Relaxed surfaces of MgCuAs (F-43m)

Miller indices refer to the conventional cell with roughly a = 5.9 Å. A slab's termination, or an adsorbate's site, needn't be the most stable one. Unless it was free, the lattice is the bulk crystal's, which may come from another functional.

A (100) slab (10 As, 10 Cu and 10 Mg atoms), relaxed in r2SCAN:
30
Lattice="5.8692 0 0 0 5.8692 0 0 0 28.993" pbc="T T F"
Cu 1.467 4.402 7.854
As 2.953 0.021 8.629
Mg 5.577 0.292 8.604
Mg 3.227 2.643 8.604
As 5.851 2.914 8.629
Cu 1.467 1.467 10.11
Cu 4.402 4.402 10.109
As 5.859 0.007 11.573
Mg 0.016 2.95 11.552
As 2.945 2.928 11.573
Mg 2.918 5.854 11.552
Cu 4.402 1.467 13.018
Cu 1.467 4.402 13.046
As 2.929 0 14.497
Mg 5.852 0 14.497
As 0.005 2.935 14.497
Mg 2.952 2.935 14.497
Cu 1.467 1.467 15.947
Cu 4.402 4.402 15.975
Mg 2.918 0.015 17.442
Mg 0.016 2.919 17.442
As 2.945 2.942 17.42
As 5.859 5.862 17.42
Cu 4.402 1.467 18.884
Cu 1.467 4.402 18.883
As 5.851 2.955 20.364
Mg 3.227 3.226 20.389
Mg 5.577 5.578 20.389
As 2.953 5.848 20.364
Cu 1.467 1.467 21.139

A (100) slab (5 As, 5 Cu and 5 Mg atoms), relaxed in r2SCAN with the first 6 atoms held:
15
Lattice="4.1502 0 0 0 4.1502 0 0 0 27.5257" pbc="T T F"
Mg 0 0 11.562
As 2.075 2.075 11.562
Cu 0 2.075 13.029
As 0 0 14.497
Mg 2.075 2.075 14.497
Cu 2.075 0 15.964
Cu 0 2.075 7.403
As 0 0 8.468
Mg 2.075 2.075 8.739
Cu 2.075 0 10.127
As 2.075 2.075 17.376
Mg 0 0 17.517
Cu 0 2.075 18.913
As 0 0 20.347
Mg 2.075 2.075 20.423

A (110) slab (16 As, 16 Cu and 16 Mg atoms), relaxed in r2SCAN with the first 18 atoms held:
48
Lattice="4.1502 0 0 0 11.7384 0 0 0 30.9206" pbc="T T F"
As 2.075 0 13.385
Mg 2.075 2.935 13.385
Cu 0 4.402 13.385
As 2.075 5.869 13.385
Mg 2.075 8.804 13.385
Cu 0 10.271 13.385
Mg 0 0 15.46
Cu 2.075 1.467 15.46
As 0 2.935 15.46
Mg 0 5.869 15.46
Cu 2.075 7.337 15.46
As 0 8.804 15.46
As 2.075 0 17.535
Mg 2.075 2.935 17.535
Cu 0 4.402 17.535
As 2.075 5.869 17.535
Mg 2.075 8.804 17.535
Cu 0 10.271 17.535
Cu 2.075 2.565 6.739
As 0 3.462 6.872
Mg 0 1.193 8.116
Cu 0 5.37 8.357
Mg 2.075 3.712 9.028
As 2.075 6.331 9.09
As 2.075 11.645 9.205
Mg 2.075 8.886 9.456
Cu 0 10.476 9.588
Cu 2.075 1.771 10.905
Mg 0 5.763 11.004
As 0 3.035 11.229
Cu 2.075 7.255 11.399
As 0 8.787 11.367
Mg 0 0.331 11.612
Mg 0 6.201 19.308
Cu 2.075 1.386 19.522
As 0 2.918 19.553
As 0 8.904 19.692
Mg 0 11.632 19.916
Cu 2.075 7.641 20.016
Cu 0 4.607 21.333
Mg 2.075 3.017 21.465
As 2.075 5.776 21.716
As 2.075 0.461 21.831
Mg 2.075 9.581 21.893
Cu 0 11.24 22.564
Mg 0 7.062 22.804
As 0 9.331 24.048
Cu 2.075 8.434 24.181

A (331) slab (20 As, 20 Cu and 20 Mg atoms), relaxed in r2SCAN with the first 22 atoms held:
60
Lattice="8.3003 0 0 2.0751 9.0451 0 0 0 27.7849" pbc="T T F"
As 2.075 7.141 11.873
As 6.225 7.141 11.873
Cu 4.15 5.713 12.209
Cu 8.3 5.713 12.209
Mg 2.075 4.285 12.546
Mg 6.225 4.285 12.546
As 2.075 1.428 13.219
As 6.225 1.428 13.219
Cu 0 0 13.556
Cu 4.15 0 13.556
Mg 4.15 7.617 13.892
Mg 8.3 7.617 13.892
As 4.15 4.761 14.566
As 8.3 4.761 14.566
Cu 2.075 3.332 14.902
Cu 6.225 3.332 14.902
Mg 4.15 1.904 15.239
Mg 8.3 1.904 15.239
As 2.075 8.093 15.912
As 6.225 8.093 15.912
Cu 4.15 6.665 16.249
Cu 8.3 6.665 16.249
As 2.076 5.818 7.417
As 6.229 6.215 7.895
Mg 2.057 8.405 7.999
Cu 6.235 8.716 8.356
Cu 4.116 5.139 8.518
Cu 8.338 5.143 8.528
Mg 2.077 3.407 8.627
Mg 6.227 3.609 8.747
As 2.057 0.723 8.937
As 6.237 0.772 8.932
Cu 2.077 6.231 9.728
Mg 4.581 7.254 9.826
Mg 7.881 7.273 9.83
As 4.137 3.714 10.595
As 8.312 3.73 10.601
Mg 8.294 0.688 10.883
Mg 4.152 0.798 10.94
Cu 2.04 2.289 10.945
Cu 6.257 2.292 10.948
Mg 2.074 5.284 16.416
Mg 6.223 5.17 16.635
As 6.239 2.344 17.17
As 2.065 2.376 17.265
Cu 4.14 0.991 17.544
Cu 8.343 0.832 17.6
Mg 4.323 8.507 18.135
Mg 8.171 8.532 18.083
Cu 2.098 4.324 18.74
As 4.037 5.765 18.719
As 8.445 5.775 18.71
Mg 8.085 3.069 18.946
Mg 4.421 3.044 19.088
Cu 6.243 5.373 19.261
As 4.211 0.568 20.001
Mg 2.091 7.083 19.955
As 8.313 0.636 20.111
Cu 2.119 0.12 20.655
Cu 8.333 8.971 20.658

A (311) slab (18 As, 18 Cu and 18 Mg atoms), relaxed in r2SCAN with the first 24 atoms held:
54
Lattice="7.1883 0 0 2.3961 7.947 0 0 0 30.2467" pbc="T T F"
Mg 1.198 1.806 12.026
Mg 2.396 5.78 12.026
Cu 5.99 2.529 12.469
Cu 7.188 6.502 12.469
As 3.594 3.251 12.911
As 4.792 7.225 12.911
Mg 4.792 0.722 13.796
Mg 5.99 4.696 13.796
Cu 2.396 1.445 14.239
Cu 3.594 5.418 14.239
As 7.188 2.167 14.681
As 8.386 6.141 14.681
Mg 2.396 3.612 15.566
Mg 3.594 7.586 15.566
Cu 5.99 0.361 16.008
Cu 7.188 4.335 16.008
As 3.594 1.084 16.451
As 4.792 5.057 16.451
Mg 5.99 2.529 17.335
Mg 7.188 6.502 17.335
Cu 3.594 3.251 17.778
Cu 4.792 7.225 17.778
As 0 0 18.22
As 1.198 3.973 18.22
As 6.815 6.612 7.383
As 5.929 2.614 7.504
Cu 4.33 0.931 8.049
Cu 5.346 4.886 8.074
Mg 8.006 4.564 8.52
Mg 8.986 7.55 8.523
Cu 7.732 1.977 8.77
As 3.412 5.448 9.363
As 2.577 1.404 9.58
Mg 4.965 2.903 10.006
Mg 6.06 6.797 9.994
Cu 2.353 3.616 10.593
Cu 3.559 7.604 10.578
As 6.012 0.346 11.235
As 7.196 4.346 11.245
Mg 3.384 5.47 19.077
Mg 2.057 1.558 19.294
Cu 8.331 6.582 19.807
As 4.684 2.874 19.859
As 5.919 6.758 19.988
Cu 6.573 1.386 20.084
Mg 7.379 4.207 20.739
Cu 4.046 0.907 21.135
Cu 4.786 4.881 21.239
Cu 2.856 3.096 21.639
As 2.428 5.534 21.767
As 0.825 1.813 22.044
Mg 4.367 7.405 22.049
Mg 8.363 7.704 22.348
Mg 5.467 2.642 22.567

A (210) slab (20 As, 20 Cu and 20 Mg atoms), relaxed in r2SCAN with the first 22 atoms held:
60
Lattice="7.1883 0 0 -2.3961 10.7157 0 0 0 27.444" pbc="T T F"
Mg 4.792 1.072 11.753
As 5.99 3.75 11.753
Mg 0 6.429 11.753
As 1.198 9.108 11.753
Cu 3.594 3.215 12.41
Cu -1.198 8.573 12.41
As 0 0 13.066
Mg 1.198 2.679 13.066
As 2.396 5.358 13.066
Mg 3.594 8.037 13.066
Cu 0 4.822 13.722
Cu 2.396 10.18 13.722
As 3.594 1.607 14.378
Mg 4.792 4.286 14.378
As -1.198 6.965 14.378
Mg 0 9.644 14.378
Cu 1.198 1.072 15.034
Cu 3.594 6.429 15.034
Mg 5.99 0.536 15.691
As 0 3.215 15.691
Mg 1.198 5.894 15.691
As 2.396 8.573 15.691
Mg 1.53 1.293 7.83
As 4.615 4.671 7.839
As -0.111 9.58 7.824
Mg -1.028 7.073 8.047
Cu 2.293 3.874 8.302
Cu 4.251 2.385 8.466
Mg -0.351 3.408 8.6
Cu 4.791 9.322 8.715
As 6.04 0.712 8.996
Mg 2.082 8.463 8.952
As 1.105 5.868 9.158
Cu 3.654 0.219 9.496
Cu 5.874 5.387 9.918
Mg 3.463 4.814 10.373
As 4.679 7.563 10.444
As 2.416 2.183 10.465
Mg -0.989 10.276 10.574
Cu -0.003 1.737 10.936
Cu 2.367 7.008 11.091
Cu 4.86 2.698 16.39
Cu 0.034 8.07 16.435
Mg 4.629 7.92 16.865
Mg 2.476 2.138 17.035
As 3.667 4.812 16.974
As -1.003 10.244 17.043
Cu 1.273 4.25 17.555
As 0.072 6.472 18.347
Mg 1.682 9.186 18.291
Cu 4.141 10.129 18.275
As 4.848 1.132 18.422
Mg 6.107 3.752 18.475
Cu 4.902 6.132 18.642
Cu 2.408 0.658 19.082
Cu -0.223 1.534 19.448
Mg 2.393 5.613 19.42
Mg -1.04 8.684 19.524
As 1.573 2.932 19.625
As 3.693 7.995 19.629
